Relaxed point defects in SbBiO4 (C2/c)

Each is one defect in a periodic cell, named by the atoms that it adds and removes. Nearby atoms may have rearranged, and its site needn't be the most stable one. Unless it was free, the lattice is the bulk crystal's, which may come from another functional.

Bi in place of one O atom (Bi11O39Sb10, charge +1), loosely relaxed in r2SCAN+rVV10:
60
Lattice="7.47 2.4522 -5.2816 -6.0058 7.3567 0.0251 4.5416 7.3567 5.2314" pbc="T T T"
Sb 4.486 6.12 -5.252
Bi 7.132 3.79 -3.965
O 4.712 2.186 -3.526
O 4.671 7.118 -3.55
O 1.935 7.812 -2.88
O 7.973 5.358 -2.724
Sb 3.684 8.624 -2.685
Sb 3.71 3.711 -2.646
O 5.477 9.415 -2.511
O 5.522 4.459 -2.39
O -0.424 6.873 -2.334
Bi 6.528 7.206 -1.897
O 2.642 5.172 -1.774
O 8.861 7.556 -1.673
O 2.672 10.003 -1.747
Bi 0.358 8.704 -1.506
Bi 0.357 3.691 -1.385
Bi 6.336 10.875 -1.148
O 3.938 2.689 -1.017
O 4.148 7.527 -0.992
O 4.3 12.391 -1.004
O 10.019 10.024 -0.906
O -2.03 5.198 -0.832
O 1.32 7.12 -0.269
O 7.163 8.997 -0.295
Bi 0.44 12.23 -0.315
O 7.237 14.194 -0.273
O 1.194 2.014 -0.227
Sb -3.032 8.598 -0.083
Sb 2.999 6.142 -0.043
Sb 9.086 8.531 0.039
Sb 3.058 11.049 0.039
O -1.14 8.09 0.175
O 4.749 10.073 0.196
O 4.895 15.203 0.22
O -1.17 3.002 0.261
O 4.454 5.024 0.392
O -3.995 7.116 0.842
O 8.04 11.972 0.846
Bi -0.274 6.318 0.946
O 2.215 14.298 0.887
O 1.825 4.798 0.967
O 1.944 9.561 1.009
Bi 5.657 13.474 1.3
Bi 5.591 8.496 1.446
O -2.74 9.615 1.617
O 3.35 7.134 1.681
Bi -0.414 10.461 1.799
O 3.509 11.949 1.897
O 0.586 12.588 2.236
O 6.449 10.3 2.313
O 0.486 7.709 2.461
Sb 2.279 8.51 2.637
Sb -3.697 11.015 2.629
Sb 2.341 13.412 2.633
O 4.079 9.282 2.885
O -1.918 11.762 2.9
O 1.272 14.915 3.455
O 1.328 10.025 3.563
Bi -1.061 13.41 3.938

Bi in place of one O atom (Bi11O39Sb10, charge +3), loosely relaxed in r2SCAN+rVV10:
60
Lattice="7.47 2.4522 -5.2816 -6.0058 7.3567 0.0251 4.5416 7.3567 5.2314" pbc="T T T"
O 3.404 9.618 -4.35
Bi 7.154 3.625 -4.007
O 4.267 7.025 -3.65
O 4.785 2.198 -3.509
O 1.871 7.926 -2.875
O 8 5.201 -2.753
Sb 3.729 3.67 -2.636
Bi 6.066 6.533 -2.586
Sb 3.654 8.651 -2.62
Sb 3.698 13.471 -2.57
O 5.515 9.232 -2.535
O 5.518 4.45 -2.357
O -0.36 6.827 -2.213
O 2.678 5.116 -1.717
O 2.685 10.063 -1.668
O 8.697 7.508 -1.638
Bi 0.402 8.682 -1.386
Bi 0.413 3.682 -1.341
Bi 6.371 10.827 -1.284
O 4.152 7.447 -1.041
O 3.973 2.703 -0.903
O 4.167 12.46 -0.89
O -2.06 5.116 -0.771
O 7.133 14.129 -0.416
O 1.181 1.995 -0.197
O 1.395 7.078 -0.209
O 7.227 9.21 -0.164
Sb 3.09 6.08 -0.019
Sb -3.035 8.567 -0.025
Sb 9.08 8.628 -0.028
Bi 0.984 13.036 -0.023
Sb 3.064 11.026 0.087
O -1.163 7.999 0.243
O 4.791 10.126 0.173
O 4.867 15.226 0.16
O 4.769 5.107 0.276
O -1.275 3.025 0.465
O 7.959 11.907 0.822
O 1.977 9.561 0.905
O 1.947 4.725 0.97
O 2.322 14.416 1.037
Bi -0.168 6.312 1.054
Bi 5.665 13.524 1.288
Bi 5.625 8.556 1.39
Bi -0.746 10.685 1.408
O 3.408 7.113 1.679
O -2.724 9.606 1.701
O 3.486 11.978 1.866
O 0.67 12.686 2.154
O 6.469 10.258 2.433
O 0.553 7.699 2.468
Sb 2.314 8.546 2.573
O -1.967 11.776 2.822
Sb 2.413 13.436 2.786
O 4.08 9.339 2.85
O 1.268 9.989 3.455
O 1.285 14.897 3.537
Bi -1.11 13.435 3.904
O 2.616 7.616 4.33
Sb 1.428 10.925 5.134

Bi in place of one O atom (Bi11O39Sb10, charge +5), loosely relaxed in r2SCAN+rVV10:
60
Lattice="7.47 2.4522 -5.2816 -6.0058 7.3567 0.0251 4.5416 7.3567 5.2314" pbc="T T T"
Bi 6.558 3.456 -4.33
O 3.518 9.546 -4.298
O 4.693 2.222 -3.581
O 4.972 6.775 -3.568
O 8.052 5.331 -2.917
Sb 3.941 8.141 -2.805
Sb 3.676 3.721 -2.656
O 2.015 8.006 -2.745
O 5.551 4.332 -2.476
O 5.42 9.356 -2.491
O -0.483 7.073 -2.37
Bi 3.022 10.859 -2.418
O 2.761 5.273 -1.807
O 8.688 7.671 -1.778
Bi 6.391 6.005 -1.331
Bi 0.447 3.62 -1.229
Bi 0.316 8.639 -1.164
Bi 6.501 10.964 -1.223
O 3.906 12.355 -0.961
O 3.947 2.753 -0.915
O 4.095 7.58 -0.933
O 9.929 10.068 -0.891
O -2.022 5.241 -0.776
O 1.129 1.841 -0.237
O 1.231 6.941 -0.172
O 7.148 9.212 -0.207
O 1.347 11.665 -0.225
Sb -3.036 8.612 -0.071
O -1.273 2.828 0.031
Sb 3.038 6.158 -0.024
Sb 8.945 8.478 0.012
O 7.298 14.393 -0.028
O 4.671 10.155 0.085
O 4.84 5.362 0.195
O -1.234 7.898 0.229
O 4.785 15.19 0.167
Sb 3.071 11.106 0.524
O 2.051 4.665 0.84
O 8.009 11.946 0.763
O 1.978 9.521 0.885
O 2.039 14.316 0.907
Bi -0.352 6.185 1.263
Bi 5.579 8.571 1.342
Bi -0.351 11.049 1.339
Bi 5.655 13.643 1.434
O 3.298 7.076 1.746
O -2.92 9.522 1.792
O 3.496 12.14 2.024
O 6.427 10.321 2.363
O 0.456 7.791 2.46
O 0.563 12.644 2.483
Sb 2.301 3.901 2.609
Sb 2.255 8.535 2.61
O 3.97 9.48 2.707
Sb 2.291 13.577 2.742
O -1.863 11.713 2.92
O 1.165 10.05 3.421
O 1.19 15 3.483
Bi -1.015 13.441 3.941
Sb 1.518 10.993 5.112

Bi in place of one O atom (Bi11O39Sb10, charge -1), loosely relaxed in r2SCAN+rVV10:
60
Lattice="7.47 2.4522 -5.2816 -6.0058 7.3567 0.0251 4.5416 7.3567 5.2314" pbc="T T T"
Bi 7.086 3.765 -4.01
O 4.715 2.212 -3.565
O 4.685 7.165 -3.625
O 1.993 7.737 -2.913
Sb 3.65 3.709 -2.758
O 7.995 5.318 -2.805
O 5.321 4.711 -2.748
Sb 3.721 8.616 -2.703
O 5.485 9.45 -2.565
O -0.416 6.81 -2.401
O 2.599 5.132 -1.81
Bi 6.499 6.771 -1.75
O 2.694 9.969 -1.775
O 8.787 7.515 -1.675
Bi 0.352 3.682 -1.413
Bi 0.451 8.534 -1.445
Bi 6.343 10.91 -1.205
O 3.929 2.754 -1.063
O 4.122 7.512 -1.028
O 4.278 12.44 -0.995
O 10.012 10.016 -0.917
O -1.995 5.223 -0.811
Bi 0.31 11.566 -0.562
O 7.18 9.053 -0.264
O 7.219 14.201 -0.315
O 1.202 2.024 -0.231
O 1.299 6.966 -0.227
Sb 3.019 6.075 -0.055
Sb -3.001 8.643 -0.073
Sb -2.981 3.681 0.01
Sb 9.047 8.518 0.016
Sb 3.036 11.053 0.055
O -1.155 3.005 0.203
O -1.165 8.004 0.171
O 4.72 10.081 0.18
O 4.864 15.218 0.237
O 4.598 5.17 0.343
O 7.927 11.979 0.715
O -4.005 7.143 0.83
O 1.848 4.733 0.944
O 2.012 9.456 0.944
O 2.169 14.315 0.915
Bi -0.371 6.246 1.151
Bi 5.642 13.461 1.225
Bi 5.574 8.456 1.342
O -2.716 9.649 1.619
O 3.353 7.101 1.67
O 3.435 11.917 1.903
Bi -0.367 10.617 2.051
O 6.419 10.268 2.256
O 0.51 7.732 2.49
O 0.525 12.671 2.508
Sb 2.315 8.489 2.61
Sb -3.694 11.034 2.62
Sb 2.319 13.433 2.657
O 4.121 9.232 2.873
O -2.004 11.942 2.882
O 1.5 10.091 3.511
O 1.304 14.985 3.458
Bi -1.034 13.509 3.973

Bi in place of one O atom (Bi11O39Sb10, charge -3), loosely relaxed in r2SCAN+rVV10:
60
Lattice="7.47 2.4522 -5.2816 -6.0058 7.3567 0.0251 4.5416 7.3567 5.2314" pbc="T T T"
Bi 6.767 3.8 -4.162
O 4.712 6.847 -3.57
O 4.743 2.201 -3.535
O 7.485 5.719 -3.155
O 1.943 7.73 -2.878
Sb 9.696 6.184 -2.659
Sb 3.836 8.339 -2.747
Sb 3.717 3.673 -2.629
O -0.472 6.859 -2.461
O 5.756 8.987 -2.476
O 5.493 4.403 -2.39
Bi 2.833 10.709 -2.223
O 2.73 5.135 -1.741
O 8.626 7.697 -1.727
Bi 6.272 10.833 -1.471
Bi 0.398 8.568 -1.404
Bi 0.472 3.634 -1.292
Bi 6.401 6.164 -1.337
O 4.016 2.695 -0.938
O 4.107 7.513 -0.914
O 9.926 10.076 -0.944
O -2.163 5.271 -0.767
O 1.309 6.988 -0.252
O 4.132 12.742 -0.261
O 7.106 14.188 -0.243
O 1.293 2.031 -0.098
O -1.331 2.966 -0.106
O 7.206 9.344 -0.137
Sb 3.042 6.133 -0.019
O -1.165 7.663 0.024
Sb -2.915 8.538 0.014
Sb 8.992 8.553 -0.012
O 1.255 11.979 -0.019
O 4.768 5.305 0.188
O 4.818 15.262 0.242
O 4.829 10.196 0.3
Sb 3.077 11.175 0.365
O -3.868 6.914 0.667
O 1.976 4.739 0.834
O 8.044 11.927 0.821
O 2.026 14.446 0.946
O 2.024 9.559 0.954
Bi -0.265 6.06 1.179
Bi 5.656 8.532 1.334
Bi 5.594 13.392 1.285
Bi -0.406 11.071 1.371
O -2.262 9.433 1.625
O 3.294 7.113 1.719
O 3.194 11.866 2.153
O 0.485 7.756 2.356
O 6.481 10.243 2.416
O 0.47 12.788 2.515
Sb 2.256 8.562 2.616
Sb 2.244 13.548 2.721
O -1.897 11.918 2.821
O 4.102 9.277 2.869
O 1.283 15.118 3.432
O 1.119 10.018 3.456
Bi -1.089 13.508 4.015
Sb 1.426 11.019 5.135

Bi in place of one O atom (Bi11O39Sb10, charge +2, atomic moments summing to 0.8 μB), loosely relaxed in r2SCAN+rVV10:
60
Lattice="7.47 2.4522 -5.2816 -6.0058 7.3567 0.0251 4.5416 7.3567 5.2314" pbc="T T T"
Bi 7.129 3.683 -4.032
O 4.348 7.044 -3.622
O 4.773 2.191 -3.524
O 1.88 7.918 -2.895
Sb 3.735 3.691 -2.652
O 8.006 5.206 -2.74
Sb 3.657 8.656 -2.634
Sb 3.712 13.481 -2.585
Bi 6.177 6.64 -2.46
O 5.514 9.268 -2.522
O 5.52 4.508 -2.387
O -0.388 6.878 -2.265
O 2.664 5.133 -1.746
O 8.723 7.54 -1.683
O 2.683 10.042 -1.669
Bi 0.4 3.69 -1.362
Bi 0.384 8.717 -1.421
Bi 6.383 10.844 -1.252
O 3.975 2.692 -0.971
O 4.152 7.455 -1.035
O 4.211 12.443 -0.919
O -2.057 5.174 -0.772
O 7.162 14.148 -0.376
O 1.183 2.007 -0.213
O 1.379 7.09 -0.244
O 7.214 9.178 -0.179
Sb 3.063 6.08 -0.022
Sb -3.031 8.597 -0.046
Sb 9.057 8.569 -0.021
Bi 0.808 12.716 -0.013
Sb 3.091 11.016 0.087
O -1.149 8.052 0.234
O 4.803 10.108 0.184
O 4.849 15.196 0.175
O 4.64 5.024 0.341
O -1.228 3.05 0.407
O 7.991 11.926 0.81
O -4.04 7.171 0.912
O 2.007 9.538 0.932
O 1.881 4.743 0.962
Bi -0.182 6.329 1.029
O 2.227 14.344 0.974
Bi 5.665 13.516 1.293
Bi 5.656 8.534 1.395
Bi -0.612 10.584 1.576
O 3.393 7.104 1.685
O -2.748 9.631 1.659
O 3.483 11.972 1.9
O 0.617 12.68 2.248
O 6.468 10.28 2.39
O 0.547 7.717 2.465
Sb 2.328 8.53 2.596
Sb 2.392 13.454 2.751
O 4.103 9.31 2.864
O -1.968 11.789 2.855
O 1.321 10.012 3.476
O 1.283 14.929 3.509
Bi -1.117 13.431 3.912
O 2.594 7.592 4.349
Sb 1.475 10.961 5.16

Bi in place of one O atom (Bi11O39Sb10, charge +4, atomic moments summing to 0.8 μB), loosely relaxed in r2SCAN+rVV10:
60
Lattice="7.47 2.4522 -5.2816 -6.0058 7.3567 0.0251 4.5416 7.3567 5.2314" pbc="T T T"
O 3.386 9.626 -4.338
Bi 7.141 3.614 -4.023
O 4.301 7.05 -3.659
O 4.785 2.184 -3.498
O 1.882 7.934 -2.87
O 7.98 5.206 -2.782
Sb 3.739 3.667 -2.63
Sb 9.673 6.116 -2.608
Bi 6.05 6.501 -2.571
Sb 3.665 8.665 -2.616
O 5.528 9.242 -2.531
O 5.525 4.427 -2.333
O -0.373 6.828 -2.254
O 2.687 5.122 -1.72
O 8.679 7.504 -1.636
O 2.691 10.081 -1.647
Bi 0.38 8.672 -1.399
Bi 0.438 3.684 -1.322
Bi 6.438 10.831 -1.297
O 4.14 7.47 -1.04
O 3.963 2.718 -0.872
O 4.065 12.462 -0.867
O -2.033 5.103 -0.792
O 7.143 14.134 -0.404
O 1.167 1.986 -0.207
O 1.366 7.073 -0.215
O 7.245 9.22 -0.165
Sb 3.077 6.106 -0.027
Sb -3.047 8.561 -0.018
Sb 9.087 8.626 -0.031
Bi 0.999 12.984 0.009
Sb 3.178 10.941 0.095
O -1.177 7.981 0.231
O 4.88 10.096 0.174
O 4.86 15.204 0.161
O 4.792 5.176 0.281
O -1.274 3.045 0.499
O 7.975 11.914 0.831
O 1.967 9.607 0.891
O 1.954 4.726 0.955
O 2.235 14.452 1.042
Bi -0.184 6.304 1.069
Bi 5.695 13.525 1.303
Bi 5.682 8.539 1.43
Bi -0.796 10.674 1.371
O 3.398 7.13 1.671
O -2.748 9.595 1.71
O 3.434 11.998 1.788
O 0.673 12.662 2.156
O 0.564 7.713 2.454
O 6.486 10.255 2.451
Sb 2.325 8.559 2.574
O 4.082 9.374 2.815
O -1.984 11.742 2.832
Sb 2.398 13.445 2.787
O 1.268 9.982 3.457
O 1.268 14.896 3.542
Bi -1.129 13.416 3.9
O 2.63 7.618 4.329
Sb 1.438 10.928 5.13

Bi in place of one O atom (Bi11O39Sb10, charge -2, atomic moments summing to 0.8 μB), loosely relaxed in r2SCAN+rVV10:
60
Lattice="7.47 2.4522 -5.2816 -6.0058 7.3567 0.0251 4.5416 7.3567 5.2314" pbc="T T T"
Bi 6.717 3.785 -4.246
O 4.715 6.881 -3.571
O 4.752 2.205 -3.541
O 7.531 5.752 -3.149
O 1.957 7.759 -2.832
Sb 9.68 6.102 -2.665
Sb 3.853 8.376 -2.73
Sb 3.728 3.676 -2.63
O 5.757 9.036 -2.456
O 5.505 4.422 -2.42
O -0.496 6.878 -2.445
Bi 2.706 10.716 -2.215
O 2.731 5.122 -1.723
O 8.697 7.644 -1.725
Bi 0.357 8.532 -1.36
Bi 6.377 10.852 -1.429
Bi 0.49 3.653 -1.305
Bi 6.393 6.165 -1.338
O 4.028 2.681 -0.94
O 4.091 7.517 -0.906
O 9.938 10.076 -0.945
O -2.182 5.293 -0.773
O 4.173 12.762 -0.304
O 7.097 14.184 -0.254
O 1.292 6.943 -0.227
O 7.234 9.321 -0.152
O 1.265 2.027 -0.123
O -1.324 3.007 -0.1
Sb 3.041 6.117 -0.002
Sb -2.948 8.537 0.001
Sb 9.014 8.53 -0.01
O 1.256 11.96 -0.036
O -1.171 7.697 0.082
O 4.777 5.303 0.19
O 4.855 10.219 0.269
O 4.845 15.286 0.274
Sb 3.114 11.2 0.359
O -3.904 6.937 0.68
O 8.05 11.935 0.816
O 1.998 4.692 0.869
O 2.05 9.571 0.937
O 2.029 14.427 0.936
Bi -0.276 6.033 1.209
Bi 5.644 8.543 1.326
Bi -0.401 11.054 1.345
Bi 5.609 13.428 1.296
O -2.398 9.45 1.65
O 3.311 7.105 1.727
O 3.217 11.89 2.141
O 0.516 7.737 2.369
O 6.491 10.249 2.405
O 0.452 12.751 2.496
Sb 2.276 8.571 2.601
Sb 2.224 13.54 2.708
O -1.953 11.847 2.82
O 4.11 9.293 2.858
O 1.265 15.106 3.422
O 1.131 10.012 3.46
Bi -1.118 13.478 3.974
Sb 1.423 11.039 5.137

Bi in place of one Sb atom (Bi11O40Sb9, charge -2), loosely relaxed in r2SCAN+rVV10:
60
Lattice="7.47 2.4522 -5.2816 -6.0058 7.3567 0.0251 4.5416 7.3567 5.2314" pbc="T T T"
O 3.131 9.391 -4.325
Bi 7.094 3.735 -3.978
O 4.722 2.218 -3.558
O 4.719 7.12 -3.581
O 8.003 5.379 -2.831
O 1.943 7.631 -2.725
Sb 3.682 8.532 -2.661
Sb 3.786 3.729 -2.622
O 5.528 4.629 -2.556
Sb 3.788 13.515 -2.567
O -0.531 6.883 -2.453
O 5.486 9.358 -2.54
O 8.781 7.669 -1.79
O 2.752 5.142 -1.7
O 2.749 10.045 -1.725
Bi 6.302 11.01 -1.393
Bi 0.296 3.684 -1.323
Bi 6.436 6.136 -1.324
Bi 0.377 8.529 -1.307
O -2.112 5.22 -0.902
O 4.051 7.6 -0.931
O -1.671 10.225 -0.933
O 3.96 12.587 -0.786
O 7.143 14.183 -0.259
O 0.945 2.033 -0.234
O 1.278 6.848 -0.174
O 7.208 9.332 -0.237
O 1.188 11.759 -0.233
Sb 8.957 13.498 -0.05
Sb 3.053 6.123 -0.001
Bi -3.004 8.582 0.014
Sb 9.021 8.608 -0.047
Sb 2.989 11.012 -0.005
O -1.278 2.965 0.173
O 4.867 5.435 0.205
O -0.945 7.777 0.226
O 4.802 10.286 0.184
O 4.817 15.218 0.206
O 2.048 14.388 0.759
O 2.111 4.592 0.901
O 1.962 9.531 0.878
O 7.963 12.019 0.879
Bi -0.294 6.128 1.321
Bi 5.711 8.61 1.342
Bi -0.447 11.026 1.276
Bi 5.577 13.484 1.273
O 3.305 7.131 1.718
O 3.231 11.951 1.738
O -2.595 9.594 2.044
O 0.463 12.626 2.408
O 0.501 7.764 2.49
O 6.522 10.267 2.483
Sb 2.218 13.463 2.542
Sb 2.27 8.585 2.614
O 4.04 9.406 2.738
O -1.928 11.905 2.846
O 1.14 14.938 3.211
O 1.237 10.039 3.511
Bi -1.016 13.501 3.984
O 2.579 7.636 4.351

Sb in place of one O atom (Bi10O39Sb11, charge +1), loosely relaxed in r2SCAN+rVV10:
60
Lattice="7.47 2.4522 -5.2816 -6.0058 7.3567 0.0251 4.5416 7.3567 5.2314" pbc="T T T"
Sb 4.505 6.133 -5.233
Bi 7.194 3.778 -3.982
O 4.711 2.189 -3.512
O 4.702 7.12 -3.538
O 1.955 7.783 -2.864
O 7.995 5.377 -2.755
Sb 3.679 3.687 -2.653
Sb 3.7 8.615 -2.678
O 5.48 9.427 -2.528
O -0.422 6.87 -2.368
O 5.517 4.426 -2.324
O 2.648 5.167 -1.773
Bi 6.606 7.123 -1.819
O 2.662 10.007 -1.773
O 8.885 7.56 -1.675
Bi 0.369 8.676 -1.507
Bi 0.338 3.697 -1.391
Bi 6.29 10.872 -1.154
O 3.91 2.711 -0.999
O 4.136 7.543 -0.98
O 4.281 12.42 -0.998
O 10.024 10.032 -0.894
O -2.005 5.199 -0.836
Sb 0.248 12.103 -0.403
O 1.286 7.103 -0.257
O 7.168 9.017 -0.291
O 7.251 14.195 -0.269
O 1.196 2.013 -0.234
Sb 2.98 6.161 -0.058
Sb -3.026 8.596 -0.071
Sb 9.093 8.541 0.047
Sb 2.991 11.102 0.005
O -1.148 8.052 0.152
O 4.692 10.092 0.179
O 4.907 15.22 0.229
O -1.158 2.996 0.274
O 4.508 5.122 0.37
O -4.009 7.112 0.844
O 8.068 11.978 0.861
O 2.201 14.318 0.88
O 1.865 4.791 0.951
Bi -0.308 6.307 1.008
O 1.916 9.586 1.033
Bi 5.651 13.475 1.281
Bi 5.55 8.507 1.408
O -2.731 9.589 1.633
O 3.335 7.141 1.671
Bi -0.297 10.468 1.845
O 3.481 11.952 1.872
O 6.423 10.305 2.291
O 0.585 12.573 2.277
O 0.483 7.732 2.473
Sb -3.662 11.02 2.61
Sb 2.334 13.42 2.621
Sb 2.282 8.506 2.651
O 4.075 9.282 2.885
O -1.896 11.772 2.877
O 1.272 14.918 3.459
O 1.358 10.034 3.582
Bi -1.036 13.408 3.925

Sb in place of one O atom (Bi10O39Sb11, charge +3), loosely relaxed in r2SCAN+rVV10:
60
Lattice="7.47 2.4522 -5.2816 -6.0058 7.3567 0.0251 4.5416 7.3567 5.2314" pbc="T T T"
O 3.418 9.593 -4.367
Bi 7.12 3.642 -4.02
O 4.345 7.02 -3.609
O 4.758 2.167 -3.513
O 1.896 7.907 -2.873
O 8.005 5.211 -2.794
Sb 3.736 3.668 -2.64
Sb 3.677 8.645 -2.631
Sb 3.694 13.475 -2.578
O 5.525 9.257 -2.516
O 5.529 4.441 -2.387
Bi 6.142 6.539 -2.413
O -0.35 6.852 -2.26
O 2.713 5.129 -1.718
O 8.716 7.562 -1.7
O 2.682 10.057 -1.674
Bi 0.445 8.674 -1.387
Bi 0.405 3.674 -1.321
Bi 6.37 10.854 -1.259
O 4.157 7.471 -1.01
O 3.969 2.715 -0.884
O 4.127 12.473 -0.892
O -2.05 5.146 -0.766
O 7.159 14.155 -0.379
O 1.179 1.972 -0.217
O 1.382 7.058 -0.21
O 7.212 9.208 -0.177
Sb 8.93 13.396 -0.112
Sb 3.094 6.088 -0.016
Sb -3.045 8.547 -0.043
Sb 9.06 8.612 -0.042
Sb 3.023 11.055 0.071
O -1.17 7.989 0.226
O 4.769 10.163 0.178
Sb 0.897 13.023 0.152
O 4.847 15.202 0.155
O 4.813 5.118 0.298
O -1.241 3.01 0.4
O 7.968 11.913 0.823
O 1.98 4.704 0.945
O 1.964 9.574 0.898
O 2.275 14.354 0.98
Bi -0.193 6.306 1.082
Bi 5.685 13.511 1.29
Bi 5.596 8.582 1.378
Bi -0.788 10.596 1.355
O 3.388 7.113 1.688
O -2.739 9.581 1.697
O 3.464 11.98 1.858
O 0.682 12.695 2.133
O 6.473 10.264 2.433
O 0.524 7.755 2.45
Sb 2.298 8.567 2.582
O 4.07 9.347 2.846
O -1.945 11.727 2.822
Sb 2.435 13.446 2.786
O 1.274 10.019 3.473
O 1.293 14.904 3.502
Bi -1.143 13.415 3.907
O 2.6 7.608 4.327

Sb in place of one O atom (Bi10O39Sb11, charge +5), loosely relaxed in r2SCAN+rVV10:
60
Lattice="7.47 2.4522 -5.2816 -6.0058 7.3567 0.0251 4.5416 7.3567 5.2314" pbc="T T T"
Bi 6.668 3.508 -4.276
O 3.456 9.651 -4.241
O 4.71 2.212 -3.565
O 4.938 6.838 -3.554
O 8.13 5.149 -2.872
O 1.963 7.96 -2.769
Sb 3.873 8.156 -2.75
Sb 3.693 3.714 -2.664
O 5.552 4.347 -2.485
O 5.295 9.484 -2.466
O -0.492 7.042 -2.393
Sb 3.326 10.88 -2.435
O 2.77 5.272 -1.815
O 8.65 7.647 -1.768
Bi 0.416 3.645 -1.277
Bi 6.416 5.97 -1.315
Bi 0.324 8.639 -1.207
Bi 6.597 11.022 -1.13
O 3.957 12.32 -1.019
O 3.958 2.766 -0.92
O 4.059 7.597 -0.894
O 9.942 10.065 -0.88
O -2.02 5.252 -0.791
O 1.127 1.882 -0.276
O 1.204 6.928 -0.173
O 7.156 9.211 -0.206
O 1.309 11.669 -0.176
Sb -3.05 8.629 -0.122
Sb 3.017 6.14 -0.02
Sb 8.961 8.496 0.018
O 7.295 14.399 -0.036
O -1.246 2.877 0.081
O 4.77 15.134 0.131
O 4.827 5.35 0.186
O -1.258 7.905 0.206
O 4.741 10.208 0.16
Sb 3.047 11.053 0.453
O 1.999 4.647 0.824
O 8.017 11.955 0.762
O 1.98 9.478 0.883
O 2.028 14.326 0.89
Bi -0.388 6.223 1.267
Bi -0.351 11.035 1.343
Bi 5.596 8.559 1.352
Bi 5.633 13.6 1.408
O 3.266 7.031 1.762
O -2.891 9.542 1.755
O 3.442 12.104 1.962
O 6.448 10.306 2.367
O 0.434 7.81 2.478
O 0.535 12.643 2.487
Sb 2.265 3.909 2.594
Sb 2.255 8.515 2.626
O 3.974 9.444 2.721
Sb 2.278 13.551 2.706
O -1.894 11.725 2.893
O 1.191 10.052 3.442
O 1.18 14.981 3.466
Bi -1.049 13.443 3.928
Sb 1.533 11.018 5.127

Sb in place of one O atom (Bi10O39Sb11, charge -1), loosely relaxed in r2SCAN+rVV10:
60
Lattice="7.47 2.4522 -5.2816 -6.0058 7.3567 0.0251 4.5416 7.3567 5.2314" pbc="T T T"
Bi 7.099 3.757 -3.971
O 4.725 2.226 -3.566
O 4.703 7.153 -3.619
O 1.996 7.74 -2.91
O 8.006 5.341 -2.818
Sb 3.643 3.704 -2.75
O 5.32 4.702 -2.656
Sb 3.729 8.599 -2.701
O 5.492 9.438 -2.56
O -0.423 6.834 -2.403
O 2.585 5.13 -1.813
O 2.704 9.965 -1.786
Bi 6.53 6.737 -1.732
O 8.794 7.522 -1.681
Bi 0.336 3.666 -1.404
Bi 0.463 8.58 -1.421
Bi 6.319 10.919 -1.211
O 3.907 2.742 -1.061
O 4.124 7.504 -1.021
O 4.258 12.45 -1
O 10.024 10.01 -0.928
O -1.982 5.213 -0.815
Sb 0.252 11.604 -0.54
O 7.186 9.09 -0.262
O 7.222 14.195 -0.312
O 1.189 2.006 -0.221
O 1.294 6.962 -0.224
Sb 3.017 6.071 -0.068
Sb -3.006 8.633 -0.065
Sb -2.98 3.679 0.009
Sb 9.049 8.531 0.014
Sb 2.982 11.064 0.026
O -1.165 2.981 0.225
O -1.162 8.001 0.175
O 4.696 10.102 0.167
O 4.86 15.212 0.231
O 4.61 5.127 0.27
O 7.948 11.975 0.726
O -4 7.13 0.835
O 1.87 4.728 0.936
O 1.992 9.451 0.94
O 2.15 14.337 0.91
Bi -0.365 6.251 1.15
Bi 5.623 13.466 1.247
Bi 5.568 8.479 1.317
O -2.711 9.638 1.624
O 3.364 7.089 1.654
O 3.423 11.93 1.886
Bi -0.316 10.626 2.024
O 6.41 10.272 2.256
O 0.511 7.728 2.493
O 0.53 12.678 2.512
Sb 2.316 8.478 2.603
Sb -3.672 11.041 2.616
Sb 2.324 13.443 2.653
O 4.116 9.229 2.859
O -1.979 11.943 2.856
O 1.507 10.086 3.51
O 1.297 14.978 3.467
Bi -1.024 13.505 3.978

Sb in place of one O atom (Bi10O39Sb11, charge -3), loosely relaxed in r2SCAN+rVV10:
60
Lattice="7.47 2.4522 -5.2816 -6.0058 7.3567 0.0251 4.5416 7.3567 5.2314" pbc="T T T"
Bi 6.827 3.828 -4.131
O 4.713 6.861 -3.572
O 4.742 2.195 -3.53
O 7.46 5.764 -3.182
O 1.955 7.73 -2.881
Sb 3.83 8.365 -2.766
Sb 9.669 6.123 -2.666
Sb 3.73 3.67 -2.625
O -0.472 6.85 -2.464
O 5.73 9.015 -2.485
O 5.505 4.401 -2.368
Sb 2.763 10.618 -2.153
O 2.737 5.133 -1.742
O 8.626 7.666 -1.714
Bi 6.284 10.848 -1.476
Bi 0.39 8.569 -1.41
Bi 0.472 3.638 -1.299
Bi 6.396 6.18 -1.336
O 9.943 10.062 -0.955
O 4.013 2.698 -0.92
O 4.089 7.53 -0.937
O -2.159 5.266 -0.773
O 1.302 6.989 -0.255
O 4.141 12.741 -0.279
O 7.209 9.349 -0.152
O 7.108 14.184 -0.249
O 1.303 2.043 -0.086
O -1.333 2.95 -0.129
Sb 3.038 6.139 -0.025
O -1.166 7.661 0.03
Sb -2.914 8.532 0.026
Sb 8.995 8.556 -0.015
O 1.265 11.997 -0.019
O 4.775 5.332 0.195
O 4.819 15.256 0.247
O 4.828 10.21 0.29
Sb 3.079 11.187 0.341
O -3.87 6.908 0.683
O 1.979 4.744 0.837
O 8.05 11.93 0.828
O 2.03 9.576 0.956
O 2.019 14.458 0.955
Bi -0.255 6.058 1.185
Bi 5.66 8.544 1.327
Bi 5.599 13.394 1.28
Bi -0.41 11.078 1.361
O 3.299 7.125 1.708
O -2.272 9.406 1.654
O 3.197 11.871 2.135
O 0.492 7.754 2.36
O 6.49 10.243 2.417
O 0.466 12.778 2.51
Sb 2.262 8.57 2.615
Sb 2.24 13.547 2.719
O -1.917 11.888 2.818
O 4.112 9.28 2.863
O 1.276 15.109 3.447
O 1.112 10.014 3.457
Bi -1.118 13.488 3.995
Sb 1.431 11.018 5.138
